Relaxed structures: Ibam SiS2(100) on P42/mnm ZnF2(101)

1 cell of SiS2(100) on 2 of ZnF2(101), with [001] along [10-1]; the film is strained by +2.0% and −1.4% in the plane and +0.6% along its normal. The learned potential PET-MAD placed the film on the substrate, for up to three pairs of terminations. DFT then relaxed up to 6 Å on each side of the interface, with the rest of the substrate held and the rest of the film rigid, and the same atoms of each slab alone.

The interface (56 F, 28 S, 14 Si and 28 Zn atoms), relaxed in r2SCAN+rVV10:
126
Lattice="0 5.6338 0 -9.3659 0 0 0 0 51.84" pbc="T T F"
F -7.968 3.614 6.648
F -3.285 3.614 6.648
F -8.426 0.797 6.65
F -3.743 0.797 6.65
Zn -7.171 2.051 7.434
Zn -2.488 2.051 7.434
Zn -9.223 4.866 7.438
Zn -4.54 4.866 7.438
F -6.097 0.369 8.107
F -1.415 0.369 8.107
F -5.611 3.182 8.108
F -0.928 3.182 8.108
F -7.942 1.882 9.279
F -3.259 1.882 9.279
F -8.449 4.696 9.279
F -3.766 4.696 9.279
Zn -6.991 0.238 9.974
Zn -2.308 0.238 9.974
Zn -4.719 3.054 9.976
Zn -0.036 3.054 9.976
F -5.601 1.421 10.769
F -0.918 1.421 10.769
F -6.107 4.24 10.768
F -1.424 4.24 10.768
F -7.948 0.152 11.799
F -3.265 0.152 11.799
F -8.443 2.969 11.799
F -3.76 2.969 11.799
Zn -4.683 1.331 12.587
Zn 0 1.331 12.587
Zn -7.024 4.148 12.587
Zn -2.341 4.148 12.587
F -6.101 2.51 13.376
F -1.418 2.51 13.376
F -5.606 5.327 13.376
F -0.923 5.327 13.376
F -8.443 1.228 14.402
F -3.76 1.228 14.402
F -7.948 4.045 14.402
F -3.265 4.045 14.402
Zn -7.024 2.407 15.191
Zn -2.341 2.407 15.191
Zn -4.683 5.224 15.191
Zn 0 5.224 15.191
F -6.101 0.769 15.979
F -1.418 0.769 15.979
F -5.606 3.585 15.979
F -0.923 3.585 15.979
F -7.948 2.304 17.006
F -3.265 2.304 17.006
F -8.443 5.121 17.006
F -3.76 5.121 17.006
Zn -7.024 0.665 17.794
Zn -2.341 0.665 17.794
Zn -4.683 3.482 17.794
Zn 0 3.482 17.794
F -5.606 1.844 18.583
F -0.923 1.844 18.583
F -6.101 4.661 18.583
F -1.418 4.661 18.583
F -7.934 0.575 19.622
F -3.249 0.597 19.617
F -8.455 3.392 19.622
F -3.774 3.413 19.616
Zn -9.32 1.746 20.426
Zn -4.675 1.775 20.386
Zn -7.069 4.563 20.427
Zn -2.348 4.592 20.386
F -5.6 0.104 21.075
F -0.863 0.084 21.126
F -6.159 2.9 21.125
F -1.422 2.921 21.075
F -3.809 1.677 22.236
F -3.21 4.495 22.236
F -8.46 1.641 22.335
F -7.927 4.457 22.336
Zn -2.24 2.777 22.89
Zn -4.78 5.594 22.888
Zn -6.883 2.757 23.012
Zn -0.138 5.575 23.012
F -1.556 1.162 23.639
F -5.464 3.978 23.637
F -6.057 1.143 23.739
F -0.964 3.961 23.74
S -9.324 0.173 25.769
S -7.055 2.99 25.772
Si -8.191 1.584 26.912
Si -8.19 4.401 26.912
S -7.061 0.176 28.063
S -9.322 2.993 28.061
S -2.393 0.204 28.622
S -4.6 3.021 28.618
Si -3.498 1.613 29.795
Si -3.499 4.429 29.795
S -4.616 0.205 30.958
S -2.386 3.021 30.963
S -9.293 0.21 31.449
S -7.068 3.027 31.447
Si -8.181 1.619 32.613
Si -8.18 4.434 32.612
S -7.07 0.21 33.778
S -9.292 3.027 33.778
S -2.385 0.21 34.255
S -4.61 3.027 34.256
Si -3.498 1.617 35.42
Si -3.498 4.436 35.42
S -4.609 0.21 36.585
S -2.387 3.027 36.585
S -9.293 0.21 37.063
S -7.068 3.027 37.062
Si -8.181 1.619 38.227
Si -8.18 4.434 38.227
S -7.07 0.21 39.392
S -9.292 3.027 39.392
S -2.389 0.247 39.901
S -4.62 3.063 39.912
Si -3.499 1.655 41.069
Si -3.502 4.473 41.069
S -4.604 0.25 42.243
S -2.388 3.065 42.233
S -9.335 0.261 42.844
S -7.067 3.081 42.829
Si -8.195 1.671 43.981
Si -8.194 4.487 43.983
S -7.067 0.264 45.133
S -9.307 3.079 45.147

The strained slab of Ibam SiS2(100) alone (28 S and 14 Si atoms), relaxed in r2SCAN+rVV10:
42
Lattice="0 5.6338 0 -9.3659 0 0 0 0 33.6" pbc="T T F"
S -9.301 0.307 7.082
S -7.066 3.125 7.085
Si -8.185 1.716 8.239
Si -8.185 4.533 8.239
S -7.051 0.308 9.389
S -9.322 3.124 9.386
S -2.385 0.275 9.99
S -4.604 3.092 9.986
Si -3.498 1.682 11.158
Si -3.494 4.499 11.158
S -4.613 0.272 12.321
S -2.383 3.089 12.326
S -9.291 0.205 12.827
S -7.066 3.021 12.825
Si -8.178 1.613 13.991
Si -8.178 4.429 13.991
S -7.068 0.205 15.156
S -9.29 3.022 15.156
S -2.383 0.204 15.633
S -4.608 3.022 15.634
Si -3.495 1.612 16.798
Si -3.495 4.43 16.798
S -4.607 0.205 17.963
S -2.385 3.022 17.963
S -9.291 0.205 18.442
S -7.066 3.021 18.44
Si -8.178 1.613 19.606
Si -8.178 4.429 19.605
S -7.068 0.205 20.77
S -9.29 3.022 20.771
S -2.387 0.241 21.279
S -4.618 3.057 21.29
Si -3.497 1.649 22.447
Si -3.5 4.468 22.447
S -4.602 0.244 23.621
S -2.386 3.059 23.611
S -9.333 0.255 24.222
S -7.065 3.075 24.207
Si -8.193 1.666 25.359
Si -8.192 4.482 25.361
S -7.065 0.259 26.511
S -9.305 3.074 26.525
